Relaxed crystal structures

BiCoO3 (R3c), relaxed in r2SCAN:
{"group": "R3c", "cell": {"a": 5.419, "c": 13.167}, "sites": [["Bi", "6a", 0, 0, 0], ["Co", "6a", 0, 0, 0.2286], ["O", "18b", 0.5692, 0.017, 0.9676]]}

BiVO3 (R3c), relaxed in r2SCAN:
{"group": "R3c", "cell": {"a": 5.577, "c": 13.721}, "sites": [["Bi", "6a", 0, 0, 0], ["V", "6a", 0, 0, 0.2212], ["O", "18b", 0.5784, 0.018, 0.9584]]}
